Relaxed point defects in Bi7Ta3O18 (P1)

Each is one defect in a periodic cell, named by the atoms that it adds and removes. Nearby atoms may have rearranged, and its site needn't be the most stable one. Unless it was free, the lattice is the bulk crystal's, which may come from another functional.

Ta in place of one O atom (Bi28O71Ta13, charge +3), loosely relaxed in r2SCAN:
112
Lattice="-6.6452 -7.6147 0.0371 -6.6654 7.6114 0.032 1.1461 3.792 -16.2097" pbc="T T T"
Bi -9.006 1.829 -15.985
Bi -1.379 1.692 -15.854
Bi -5.642 3.954 -15.926
Bi -9.01 5.661 -15.894
Bi -2.291 5.714 -15.903
O -4.432 1.659 -15.433
O -4.509 -1.74 -15.258
O -7.439 -0.126 -15.232
O -4.488 5.944 -15.225
O -4.435 9.196 -15.209
O -7.9 3.876 -15.071
O -1.292 3.87 -15.05
O -7.234 7.197 -15.059
O -2.295 1.488 -13.759
O -4.041 3.785 -13.651
O -2.418 6.015 -13.667
O -9.011 1.621 -13.631
O -10.724 3.769 -13.57
O -9.102 5.923 -13.598
Ta -4.324 1.839 -13.454
O -6.259 2.196 -13.196
Ta -4.458 -1.968 -13.145
Bi -7.503 0.022 -13.141
O -4.825 -0.033 -13.121
Ta -11.097 1.878 -13.117
Ta -4.387 5.684 -13.112
Bi -7.919 3.663 -12.954
Bi -1.313 3.764 -12.958
Bi -7.565 7.372 -13.012
O -6.301 9.871 -12.977
O -6.326 -2.306 -12.923
O -6.281 5.284 -12.926
O -4.841 7.575 -12.94
O -3.736 2.062 -11.526
O -3.719 5.461 -11.365
O -3.869 -2.106 -11.337
O -10.437 2.099 -11.322
O -2.776 0.01 -9.78
O -1.293 2.32 -9.837
Bi -6.24 -3.789 -9.735
O -9.38 0.002 -9.743
Ta -3.158 1.934 -9.721
O -7.923 2.278 -9.727
Bi -6.25 3.908 -9.702
O -7.957 5.361 -9.742
O -7.92 -2.283 -9.631
Bi -6.67 0.002 -9.58
Ta -3.152 -1.884 -9.532
Ta -9.78 1.915 -9.5
Ta -3.153 5.727 -9.491
Bi -6.616 7.619 -9.537
O -3.569 3.807 -9.166
O -5.149 1.592 -9.115
O -10.177 3.807 -9.078
O -5.171 6.012 -9.126
O -5.209 -1.636 -9.026
O -11.82 1.61 -8.985
O -6.325 -3.855 -7.629
O -3.035 1.711 -7.558
O -6.333 3.841 -7.607
O -9.721 -1.592 -7.452
O -3.1 -1.612 -7.53
O -6.859 0.091 -7.505
O -9.704 1.61 -7.454
O -6.9 7.597 -7.474
Bi -5.219 1.936 -6.879
Bi -5.285 -1.944 -6.725
Bi -11.956 1.892 -6.654
Bi -1.988 3.772 -6.717
Bi -8.794 3.818 -6.53
Bi -5.172 5.693 -6.519
Bi -2.122 0.007 -6.266
Bi -8.729 0.071 -6.168
O -4.225 -3.856 -5.854
O -4.01 3.882 -5.732
O -4.383 0.081 -5.611
O -10.895 -0.079 -5.361
O -1.104 2.272 -5.366
O -7.63 -2.281 -5.191
O -8.136 2.243 -5.102
O -8.656 5.396 -4.996
O -6.014 5.354 -4.16
O -1.131 0.001 -3.771
O -7.1 0.035 -3.682
O -5.645 -5.604 -3.646
O -5.717 2.3 -3.574
Bi -4.584 0.414 -3.522
Ta -0.987 1.912 -3.431
Bi -4.187 3.891 -3.378
Bi -4.095 -4.056 -3.314
Ta -7.557 -1.902 -3.315
O -2.993 1.953 -3.314
Ta -7.702 5.664 -3.301
O -5.445 -2.212 -3.213
Bi -11.176 -0.066 -3.151
Ta -7.711 1.875 -3.208
O -9.376 -1.51 -2.964
O -9.577 1.413 -2.893
O -7.75 -3.797 -2.797
O -7.954 3.776 -2.733
O -3.054 -1.734 -2.246
O -6.74 6.104 -1.667
O -7.273 -6.092 -1.431
Ta -4.805 -1.791 -1.284
O -6.889 -1.545 -1.341
O -7.316 1.601 -1.267
O -4.395 3.834 -1.025
O -4.7 0.022 -0.764
O -11.149 -0.008 -0.611
Bi -6.681 -4.101 -0.446
Bi -6.532 3.755 -0.35
Bi -6.593 7.511 0.008

Ta in place of one O atom (Bi28O71Ta13, charge +5), loosely relaxed in r2SCAN:
112
Lattice="-6.6452 -7.6147 0.0371 -6.6654 7.6114 0.032 1.1461 3.792 -16.2097" pbc="T T T"
Bi 1.12 3.783 -16.194
Bi -9.078 1.824 -15.955
Bi -5.504 3.851 -15.99
Bi -2.347 5.73 -15.951
Bi -9.01 5.551 -15.918
Bi -2.09 1.697 -15.556
O -4.453 -1.658 -15.229
O -7.436 -0.149 -15.245
O -4.519 5.845 -15.244
O -4.517 9.211 -15.21
O -4.381 1.494 -15.149
O -7.902 3.852 -15.084
O -1.302 3.664 -14.994
O -7.286 7.63 -15.023
O -9.049 1.588 -13.676
O -2.446 5.984 -13.711
O -4.111 3.746 -13.606
O -10.718 3.764 -13.573
O -9.056 5.936 -13.636
O -2.364 1.515 -13.442
Ta -4.479 1.841 -13.156
Ta -4.437 -1.954 -13.147
Bi -7.573 -0.037 -13.136
Ta -11.11 1.868 -13.116
O -6.36 2.2 -13.066
Ta -4.413 5.641 -13.128
O -6.309 -2.333 -12.994
Bi -8.014 3.719 -12.951
O -6.323 5.295 -12.956
O -4.863 7.553 -12.975
O -4.899 -0.059 -12.919
Bi -1.28 3.745 -12.873
Bi -7.502 7.389 -12.944
O -6.307 9.856 -12.882
O -3.793 -2.145 -11.358
O -3.755 5.455 -11.358
O -10.394 2.082 -11.348
O -3.864 2.135 -11.347
O -9.341 0.003 -9.757
O -2.736 0.014 -9.799
O -1.254 2.324 -9.829
Bi -6.182 -3.782 -9.744
O -7.885 -2.276 -9.672
O -7.885 2.298 -9.721
Bi -6.204 3.881 -9.71
O -7.911 5.361 -9.723
Bi -6.623 0.029 -9.587
Ta -3.095 1.932 -9.59
Bi -6.59 7.605 -9.569
Ta -3.11 -1.884 -9.547
Ta -9.742 1.915 -9.519
Ta -3.102 5.726 -9.522
O -5.142 1.624 -9.057
O -10.153 3.811 -9.095
O -3.51 3.821 -9.097
O -5.141 6.021 -9.058
O -5.165 -1.612 -9.04
O -11.799 1.619 -9.024
O -6.284 -3.83 -7.636
O -6.288 3.852 -7.599
O -9.697 -1.58 -7.467
O -3.058 -1.615 -7.524
O -6.799 0.095 -7.494
O -9.687 1.623 -7.495
O -3.022 1.654 -7.535
O -6.876 7.653 -7.5
Bi -5.224 1.938 -6.861
Bi -5.256 -1.898 -6.754
Bi -11.966 1.869 -6.733
Bi -1.959 3.791 -6.705
Bi -8.717 3.825 -6.619
Bi -5.111 5.704 -6.638
Bi -2.058 0.005 -6.246
Bi -8.72 0.108 -6.177
O -4.159 -3.852 -5.888
O -3.979 3.919 -5.707
O -4.323 0.076 -5.608
O -10.886 -0.027 -5.373
O -1.106 2.242 -5.367
O -7.74 -2.256 -5.273
O -8.3 2.28 -5.063
O -8.46 5.325 -5.003
O -7.178 0.041 -3.782
O -5.844 5.395 -3.843
O -5.61 -5.538 -3.715
O -0.928 -0.017 -3.709
O -5.751 2.367 -3.718
Bi -10.613 3.458 -3.654
O -5.508 -2.274 -3.594
Bi -4.618 0.544 -3.575
Ta -7.647 -1.888 -3.406
Ta -0.948 1.941 -3.41
Bi -4.141 3.938 -3.4
O -2.938 1.862 -3.307
Ta -7.651 5.667 -3.264
Bi -11.222 -0.033 -3.207
Ta -7.712 1.875 -3.189
O -9.456 -1.508 -3.025
O -7.814 -3.77 -2.865
O -9.597 1.452 -2.828
O -7.903 3.758 -2.7
O -3.02 -1.78 -2.515
Ta -4.785 -1.776 -1.889
O -6.797 -1.577 -1.518
O -7.192 -6.01 -1.426
O -7.127 5.994 -1.367
O -7.222 1.503 -1.325
O -4.427 3.759 -0.938
O -4.644 -0.177 -0.76
O -11.235 -0.006 -0.553
Bi -6.616 -3.95 -0.347
Bi -6.62 3.787 -0.343

Ta in place of one O atom (Bi28O71Ta13, charge +7), loosely relaxed in r2SCAN:
112
Lattice="-6.6452 -7.6147 0.0371 -6.6654 7.6114 0.032 1.1461 3.792 -16.2097" pbc="T T T"
Bi -9.047 1.859 -16.039
Bi -12.102 3.783 -16
Bi -5.594 3.932 -15.963
Bi -9.019 5.62 -15.991
Bi -2.335 5.666 -15.93
Bi -1.629 1.831 -15.801
O -4.482 -1.702 -15.28
O -7.508 -0.241 -15.239
O -4.517 5.872 -15.248
O -4.441 9.2 -15.242
O -7.912 3.896 -15.14
O -7.172 7.595 -15.091
O -1.13 3.806 -14.982
O -2.615 1.494 -13.804
O -9.012 1.633 -13.681
O -2.433 5.929 -13.677
O -9.057 5.965 -13.714
O -4.175 3.744 -13.62
O -10.724 3.801 -13.576
Ta -4.375 -1.902 -13.172
O -4.886 0.019 -13.177
O -6.311 2.161 -13.241
Bi -7.5 0.06 -13.13
Ta -11.082 1.881 -13.14
Ta -4.379 5.674 -13.121
Ta -4.333 1.907 -13
Bi -7.957 3.68 -13.012
O -6.337 5.37 -13.016
Bi -7.471 7.351 -13.028
O -4.833 7.568 -12.974
O -6.308 9.856 -13.019
O -6.264 -2.253 -12.929
Bi -1.171 3.875 -12.872
O -3.75 -1.999 -11.383
O -10.42 2.1 -11.36
O -3.803 5.433 -11.34
O -3.882 2.119 -11.25
O -9.362 0.009 -9.767
Bi -6.189 -3.782 -9.712
O -7.891 -2.268 -9.704
O -2.709 0.034 -9.745
O -7.889 2.295 -9.735
O -1.247 2.316 -9.714
Bi -6.227 3.868 -9.692
O -7.905 5.375 -9.699
Bi -6.628 7.613 -9.567
Ta -3.103 -1.874 -9.536
Bi -6.609 0.037 -9.55
Ta -9.748 1.919 -9.534
Ta -3.097 5.733 -9.523
Ta -3.076 1.921 -9.416
O -10.152 3.831 -9.131
O -3.497 3.83 -9.064
O -5.147 -1.604 -9.029
O -11.8 1.628 -9.022
O -5.147 1.641 -8.973
O -5.147 6.025 -9.025
O -6.26 -3.786 -7.608
O -6.344 3.859 -7.588
O -9.688 -1.577 -7.468
O -3.062 -1.59 -7.49
O -6.826 -0.025 -7.472
O -9.688 1.644 -7.501
O -6.893 7.642 -7.494
O -3.023 1.656 -7.449
Bi -5.26 -1.855 -6.765
Bi -11.929 1.868 -6.767
Bi -5.244 2.019 -6.75
Bi -2.004 3.833 -6.668
Bi -5.146 5.737 -6.711
Bi -8.691 3.843 -6.604
Bi -2.048 -0.036 -6.191
Bi -8.733 0.088 -6.169
O -10.805 3.719 -5.826
O -4.069 3.868 -5.813
O -4.301 0.123 -5.522
O -10.908 -0.023 -5.392
O -1.192 2.292 -5.257
O -7.962 -2.252 -5.15
O -8.176 2.307 -5.092
O -8.354 5.359 -4.962
O -7.264 0.032 -3.727
Bi -10.677 3.49 -3.671
O -0.844 0.002 -3.597
O -5.753 2.364 -3.641
O -5.676 -5.475 -3.508
O -5.618 -2.288 -3.549
Bi -4.652 0.525 -3.511
Ta -1.007 1.947 -3.388
O -5.873 5.384 -3.369
Ta -7.715 -1.872 -3.314
Bi -4.144 3.939 -3.32
Bi -11.256 -0.033 -3.197
O -2.984 1.8 -3.177
Ta -7.75 1.904 -3.214
Ta -7.753 5.693 -3.137
O -9.624 1.49 -2.9
O -9.502 -1.504 -2.797
O -7.863 -3.778 -2.698
O -8.02 3.766 -2.666
O -3.113 -1.627 -2.602
Ta -4.855 -1.813 -1.809
O -6.823 -1.552 -1.421
O -7.399 -6.014 -1.256
O -7.24 1.536 -1.298
O -7.512 6 -1.123
O -4.6 -3.456 -0.973
O -4.338 3.771 -1.019
O -11.21 -0.013 -0.638
O -4.627 -0.383 -0.508
Bi -6.877 -4.13 -0.369
Bi -6.539 3.745 -0.397

Ta in place of one O atom (Bi28O71Ta13, charge -1), loosely relaxed in r2SCAN:
112
Lattice="-6.6452 -7.6147 0.0371 -6.6654 7.6114 0.032 1.1461 3.792 -16.2097" pbc="T T T"
Bi -5.395 3.693 -16.163
Bi -2.167 1.953 -15.877
Bi -2.347 5.727 -15.831
O -4.578 1.617 -15.223
O -4.501 5.978 -15.232
O -7.355 7.774 -15.158
O -4.763 9.386 -15.099
O -4.097 -2.016 -15.031
O -7.51 0.195 -15.044
Ta -10.083 3.509 -15.041
O -8.105 4.215 -15.015
O -1.312 3.898 -14.845
O -2.445 1.735 -13.623
O -9.269 2.015 -13.586
O -4.271 3.829 -13.621
O -2.459 6.045 -13.616
Ta -4.511 1.891 -13.195
Ta -4.423 -1.943 -13.057
O -4.795 -0.042 -13.119
Ta -4.503 5.734 -13.137
Bi -7.836 0.449 -13
O -9.088 6.314 -12.976
O -4.723 7.697 -13.007
Bi -7.58 7.773 -13.045
Ta -11.257 1.999 -12.941
O -6.383 2.161 -12.944
O -6.367 5.635 -12.937
O -6.313 -2.195 -12.781
Bi -1.391 4.062 -12.753
Bi -8.338 4.238 -12.785
O 0.295 2.545 -12.665
O -3.883 2.062 -11.357
O -3.799 5.449 -11.368
O -3.895 -2.441 -11.25
O -10.515 2.205 -11.189
O -2.862 -0.074 -9.827
O -9.479 -0.041 -9.745
O -1.355 2.249 -9.711
Bi -6.313 3.81 -9.684
Bi -6.232 -3.813 -9.637
O -7.988 -2.331 -9.625
Ta -3.201 1.846 -9.569
O -7.996 2.251 -9.62
O -8.014 5.282 -9.584
Bi -6.709 -0.106 -9.535
Ta -3.254 5.672 -9.479
Bi -6.696 7.532 -9.497
Ta -3.256 -1.945 -9.443
Ta -9.84 1.853 -9.403
O -5.25 -1.666 -9.079
O -3.627 3.75 -9.133
O -5.249 5.944 -9.142
O -5.22 1.506 -9.025
O -11.882 1.512 -8.932
O -10.268 3.75 -8.922
O -6.33 3.678 -7.568
O -6.345 -3.916 -7.536
O -9.757 -1.644 -7.464
O -3.094 -1.624 -7.472
O -6.921 0.041 -7.457
O -3.12 1.532 -7.524
O -9.752 1.549 -7.419
O -6.935 7.626 -7.422
Bi -5.293 1.775 -6.77
Bi -8.697 3.761 -6.703
Bi -1.958 3.752 -6.743
Bi -12.012 1.787 -6.595
Bi -5.336 -2.028 -6.303
Bi -5.292 5.55 -6.314
Bi -2.119 -0.037 -6.181
Bi -8.776 -0.08 -6.142
O -4.004 3.731 -5.723
O -10.726 3.764 -5.737
O -7.776 -2.248 -5.403
O -11.003 -0.11 -5.422
O -4.368 -0.106 -5.423
O -1.066 2.215 -5.432
O -7.816 5.351 -5.373
O -7.966 2.261 -5.221
O -5.552 5.242 -4.067
O -5.547 -2.284 -3.99
O -7.232 -0.001 -3.898
O -7.156 7.583 -3.844
O -5.545 -5.459 -3.669
O -5.596 2.178 -3.506
Bi -4.052 -3.872 -3.418
Ta -7.494 -1.926 -3.363
O -2.812 1.51 -3.383
Ta -7.514 1.862 -3.367
Ta -0.867 1.87 -3.427
Bi -4.011 3.715 -3.438
Ta -7.506 5.637 -3.419
Bi -11.161 -0.04 -3.155
Bi -4.379 -0.044 -3.226
O -9.389 -1.554 -3.098
O -2.676 -1.524 -3.091
O -7.814 -3.828 -3.047
O -9.513 1.56 -2.929
O -7.844 3.785 -2.886
O -6.732 -1.543 -1.659
O -6.524 5.936 -1.743
O -7.294 -6.019 -1.455
O -7.343 1.478 -1.382
O -4.474 -3.908 -1.15
O -4.319 3.904 -0.995
O -10.906 0.32 -0.81
O -4.498 0.111 -0.57
Bi -9.535 1.965 -0.521
Bi -9.504 -2.192 -0.334
Bi -6.461 3.963 -0.264
Bi -0.572 -0.253 -0.198
Bi -6.356 -4.062 -0.123

Ta in place of one O atom (Bi28O71Ta13, charge -3), loosely relaxed in r2SCAN:
112
Lattice="-6.6452 -7.6147 0.0371 -6.6654 7.6114 0.032 1.1461 3.792 -16.2097" pbc="T T T"
Bi -1.554 1.719 -16.086
Bi -5.768 4.097 -16.054
Bi -8.952 1.956 -15.886
Bi -2.257 5.758 -15.756
O -5.143 -1.822 -15.08
O -4.912 1.67 -15.118
O -4.552 9.218 -15.134
O -7.826 3.693 -14.985
O -4.804 6.059 -15.04
O -7.564 -0.093 -14.911
O -1.106 4.097 -14.903
O -7.17 7.836 -14.737
O -10.845 3.809 -13.55
O -4.309 3.843 -13.592
O -2.614 1.621 -13.513
O -9.154 1.672 -13.534
O -9.333 6.107 -13.516
O -2.57 6.06 -13.503
Ta -4.595 -1.888 -13.235
Ta -11.219 1.925 -13.053
Ta -4.577 1.939 -13.146
Ta -4.619 5.744 -13.052
O -4.993 0.022 -12.883
Bi -7.748 0.095 -12.852
Bi -8.139 3.84 -12.929
Bi -7.967 7.633 -12.851
O 0.28 2.364 -12.773
Bi -1.388 3.913 -12.85
O -6.467 2.282 -12.688
O -6.456 5.377 -12.691
O -4.851 7.649 -12.707
O -6.404 -2.244 -12.497
O -3.854 -2.219 -11.317
O -10.431 2.207 -11.295
O -3.95 2.185 -11.283
O -3.836 5.375 -11.301
O -1.307 2.303 -9.871
Bi -6.244 -3.801 -9.772
O -9.417 -0.024 -9.825
O -2.798 -0.019 -9.846
O -7.937 -2.323 -9.697
O -7.915 2.24 -9.676
Bi -6.196 3.795 -9.723
O -7.936 5.272 -9.713
Ta -3.149 -1.937 -9.614
Ta -3.144 1.891 -9.555
Bi -6.61 0.024 -9.549
Ta -9.819 1.877 -9.489
Ta -3.172 5.702 -9.497
Bi -6.561 7.56 -9.532
O -5.165 5.97 -9.076
O -5.175 -1.642 -9.039
O -11.786 1.544 -9.038
O -5.154 1.561 -8.975
O -10.163 3.773 -9.027
O -3.524 3.791 -9.034
O -6.362 -3.871 -7.662
O -3.037 -1.609 -7.553
O -2.933 1.623 -7.551
O -6.297 3.725 -7.613
O -9.613 -1.586 -7.472
O -6.872 0.025 -7.482
O -9.635 1.544 -7.47
O -6.892 7.592 -7.478
Bi -8.575 3.77 -6.796
Bi -1.976 3.803 -6.763
Bi -5.188 -1.96 -6.739
Bi -5.32 1.902 -6.604
Bi -11.953 1.958 -6.473
Bi -2.053 -0.034 -6.281
Bi -5.272 5.624 -6.325
Bi -8.73 0.021 -6.176
O -10.727 3.802 -5.99
O -3.998 3.765 -5.764
O -10.961 -0.072 -5.457
O -4.373 -0.135 -5.491
O -7.498 2.187 -5.495
O -0.978 2.234 -5.542
O -7.667 5.356 -5.514
O -7.531 -2.345 -5.197
O -7.063 7.581 -4.084
O -5.437 -5.395 -4.046
O -5.434 5.346 -4.023
O -6.976 -0.079 -3.703
O -5.449 2.163 -3.71
O -9.312 1.458 -3.615
Ta -0.754 1.854 -3.603
Ta -7.44 5.703 -3.494
O -2.648 1.508 -3.391
Ta -7.406 1.87 -3.442
Bi -10.519 3.699 -3.359
Ta -7.538 -1.921 -3.301
Bi -4.324 0.031 -3.305
Bi -3.997 3.78 -3.287
O -9.386 -1.533 -3.181
O -2.616 -1.496 -3.248
Bi -11.034 0.058 -3.23
O -7.745 3.78 -3.166
O -7.777 -3.895 -2.953
O -5.501 -2.325 -2.795
O -6.761 -6.252 -1.773
O -6.727 5.991 -1.767
O -7.24 1.689 -1.515
O -7.404 -1.554 -1.243
O -4.521 3.82 -1.097
O -4.943 -0.346 -0.848
Ta -5.433 -2.284 -0.717
O -11.127 -0.228 -0.675
Bi -7.341 -4.45 -0.452
Bi -10.482 2.843 -0.528
Bi -6.656 3.856 -0.298
Bi -13.153 -0.148 -0.03

Ta in place of one O atom (Bi28O71Ta13, charge +2, atomic moments summing to 0.7 μB), relaxed in r2SCAN:
112
Lattice="-6.6452 -7.6147 0.0371 -6.6654 7.6114 0.032 1.1461 3.792 -16.2097" pbc="T T T"
Bi -1.662 1.702 -15.909
Bi -9.039 1.895 -15.899
Bi -5.801 4.234 -15.881
Bi -9.256 5.765 -15.797
Bi -2.25 5.804 -15.829
O -4.778 -1.764 -15.159
O -4.829 1.668 -15.178
O -4.576 9.259 -15.175
O -4.806 6.053 -15.115
O -7.452 7.375 -15.056
O -7.573 -0.003 -14.992
O -1.359 3.952 -14.988
O -7.925 4.072 -14.965
O -2.486 1.608 -13.739
O -9.163 1.731 -13.572
O -4.269 3.862 -13.612
O -9.308 6.062 -13.586
O -2.594 6.119 -13.596
O -10.906 3.831 -13.498
Ta -4.566 1.926 -13.248
Ta -4.665 -1.9 -13.081
Ta -11.224 1.951 -13.061
Ta -4.554 5.754 -13.031
Bi -7.767 7.549 -12.979
O -4.998 0.029 -12.913
Bi -7.771 0.087 -12.928
O -6.429 2.323 -12.853
O 0.205 2.288 -12.94
Bi -1.477 3.778 -12.901
O -6.505 -2.239 -12.756
Bi -8.08 3.821 -12.832
O -6.453 5.401 -12.756
O -4.961 7.652 -12.831
O -3.783 2.135 -11.43
O -3.898 -2.137 -11.327
O -10.506 2.149 -11.296
O -3.822 5.437 -11.32
O -9.406 -0.017 -9.812
O -2.747 -0.013 -9.846
O -7.919 2.278 -9.757
O -1.269 2.312 -9.811
O -7.932 5.287 -9.757
Bi -6.188 -3.823 -9.715
O -7.91 -2.314 -9.68
Bi -6.162 3.858 -9.696
Ta -3.11 -1.913 -9.554
Bi -6.603 -0.021 -9.55
Ta -3.119 1.896 -9.633
Ta -9.769 1.89 -9.486
Ta -3.132 5.715 -9.462
Bi -6.521 7.598 -9.514
O -5.123 1.559 -9.051
O -10.181 3.79 -9.065
O -3.537 3.787 -9.104
O -5.155 5.974 -9.07
O -5.153 -1.619 -9.013
O -11.785 1.587 -8.982
O -6.267 -3.849 -7.609
O -3.001 -1.619 -7.558
O -2.972 1.627 -7.56
O -6.3 3.743 -7.597
O -9.593 -1.603 -7.466
O -6.814 0.005 -7.463
O -9.602 1.555 -7.487
O -6.805 7.682 -7.43
Bi -1.932 3.786 -6.786
Bi -5.177 -1.928 -6.72
Bi -5.179 1.865 -6.75
Bi -8.549 3.741 -6.702
Bi -11.976 1.871 -6.525
Bi -2.013 -0.017 -6.275
Bi -5.265 5.582 -6.32
Bi -8.702 0.02 -6.199
O -3.925 3.746 -5.706
O -4.376 -0.048 -5.569
O -0.921 2.202 -5.572
O -10.568 3.902 -5.592
O -7.601 5.351 -5.508
O -10.96 -0.048 -5.446
O -7.655 2.197 -5.325
O -7.522 -2.348 -5.242
O -7.055 7.574 -4.073
O -5.437 -5.391 -3.96
O -5.454 5.314 -4.009
O -7.084 -0.06 -3.634
Ta -0.752 1.846 -3.612
O -2.657 1.506 -3.464
O -5.524 2.184 -3.485
Ta -7.463 5.686 -3.506
Ta -7.581 -1.954 -3.369
O -2.65 -1.525 -3.37
Bi -4.32 0.069 -3.4
Ta -7.474 1.861 -3.365
Bi -10.537 3.669 -3.39
Bi -3.99 3.775 -3.356
Bi -11.095 0.012 -3.272
O -9.441 1.542 -3.31
O -9.422 -1.569 -3.225
O -7.797 -3.911 -2.954
O -7.813 3.803 -3.038
O -5.528 -2.272 -2.894
O -6.76 -6.264 -1.771
O -6.74 6.031 -1.744
O -7.397 1.713 -1.344
O -7.433 -1.686 -1.244
O -4.463 3.968 -0.977
Ta -5.531 -2.025 -0.871
O -4.832 -0.29 -0.862
Bi -7.227 -4.457 -0.47
O -11.193 -0.007 -0.449
Bi -6.606 3.872 -0.391
Bi -6.669 7.443 -0.064

Ta in place of one O atom (Bi28O71Ta13, charge +4, atomic moments summing to 0.6 μB), relaxed in r2SCAN:
112
Lattice="-6.6452 -7.6147 0.0371 -6.6654 7.6114 0.032 1.1461 3.792 -16.2097" pbc="T T T"
Bi -8.897 5.545 -16.102
Bi -5.54 -3.808 -16.024
Bi -9.007 1.896 -16.03
Bi -5.595 3.911 -15.89
Bi -1.971 1.716 -15.817
O -7.271 -0.036 -15.337
O -4.478 5.907 -15.338
O -4.435 9.197 -15.27
O -4.461 -1.624 -15.21
O -4.354 1.482 -15.19
O -7.22 7.66 -15.164
O -1.251 3.682 -15.148
O -7.905 3.865 -15.107
O -2.363 6.024 -13.803
O -8.965 1.597 -13.702
O -3.968 3.779 -13.659
O -8.967 5.957 -13.68
O -2.246 1.563 -13.634
O -10.582 3.773 -13.601
Ta -4.38 1.851 -13.252
Ta -4.363 -1.927 -13.207
Bi -7.517 -0.031 -13.233
Ta -11.003 1.877 -13.165
Ta -4.283 5.683 -13.215
O -6.223 -2.345 -13.069
O -6.234 2.273 -13.106
O -6.217 5.319 -13.123
Bi -7.458 7.441 -13.078
Bi -1.254 3.727 -13.006
Bi -7.963 3.796 -12.984
O -4.76 7.575 -13.011
O -6.208 9.897 -13.009
O -4.769 -0.038 -12.9
O -3.701 -2.173 -11.393
O -10.33 2.061 -11.37
O -3.655 2.118 -11.44
O -3.676 5.461 -11.411
O -1.119 2.22 -9.918
O -7.8 5.299 -9.868
Bi -6.106 -3.866 -9.782
O -9.23 -0.048 -9.792
O -2.599 -0.046 -9.806
O -7.785 2.228 -9.811
Bi -6.153 3.782 -9.84
O -7.773 -2.32 -9.747
Ta -2.986 1.872 -9.67
Bi -6.529 7.571 -9.654
Ta -2.999 -1.962 -9.609
Bi -6.531 -0.087 -9.633
Ta -9.638 1.866 -9.565
Ta -3 5.669 -9.591
O -5.026 1.561 -9.176
O -5.021 -1.654 -9.07
O -11.677 1.533 -9.078
O -10.034 3.751 -9.14
O -3.348 3.766 -9.149
O -5.045 5.94 -9.115
O -6.182 -3.965 -7.689
O -6.247 3.773 -7.739
O -2.901 -1.741 -7.553
O -2.912 1.624 -7.581
O -6.793 7.62 -7.601
O -9.622 -1.609 -7.521
O -6.748 -0.07 -7.549
O -9.612 1.591 -7.508
Bi -5.125 1.92 -6.968
Bi -5.116 -1.921 -6.794
Bi -11.805 1.823 -6.834
Bi -5.098 5.666 -6.829
Bi -2.033 3.711 -6.627
Bi -8.624 3.781 -6.471
Bi -1.996 -0.076 -6.265
Bi -8.674 -0.02 -6.172
O -4.099 3.83 -6.005
O -4.149 -0.186 -5.761
O -10.713 3.684 -5.75
O -10.804 -0.139 -5.367
O -8.217 -2.221 -5.085
O -1.723 2.218 -5.025
O -8.232 5.353 -4.95
O -8.021 2.292 -4.931
Bi -4.771 0.934 -3.897
O -5.82 -2.116 -3.709
O -5.892 -5.489 -3.575
O -7.522 0.065 -3.565
Bi -4.245 -4.078 -3.479
O -0.963 -0.019 -3.524
Ta -7.858 -1.893 -3.262
Bi -11.361 -0.014 -3.216
Ta -1.178 1.902 -3.188
Bi -4.252 3.971 -3.158
O -5.97 5.346 -3.106
Ta -7.862 5.68 -3.063
Ta -7.903 1.928 -3.032
O -9.876 1.585 -2.842
O -7.959 -3.746 -2.677
O -9.695 -1.582 -2.7
O -3.213 -1.564 -2.696
O -3.111 1.746 -2.659
O -6.055 2.483 -2.697
O -8.403 3.819 -2.595
Ta -4.971 -1.272 -2.175
O -6.869 -1.509 -1.412
O -7.436 -5.994 -1.168
O -7.691 6.022 -1.051
O -7.881 1.491 -0.987
O -4.272 3.85 -0.985
O -4.74 0.079 -0.822
O -11.256 0.013 -0.674
Bi -6.579 3.782 -0.375
Bi -6.57 -3.888 -0.306
Bi -3.425 1.881 -0.034
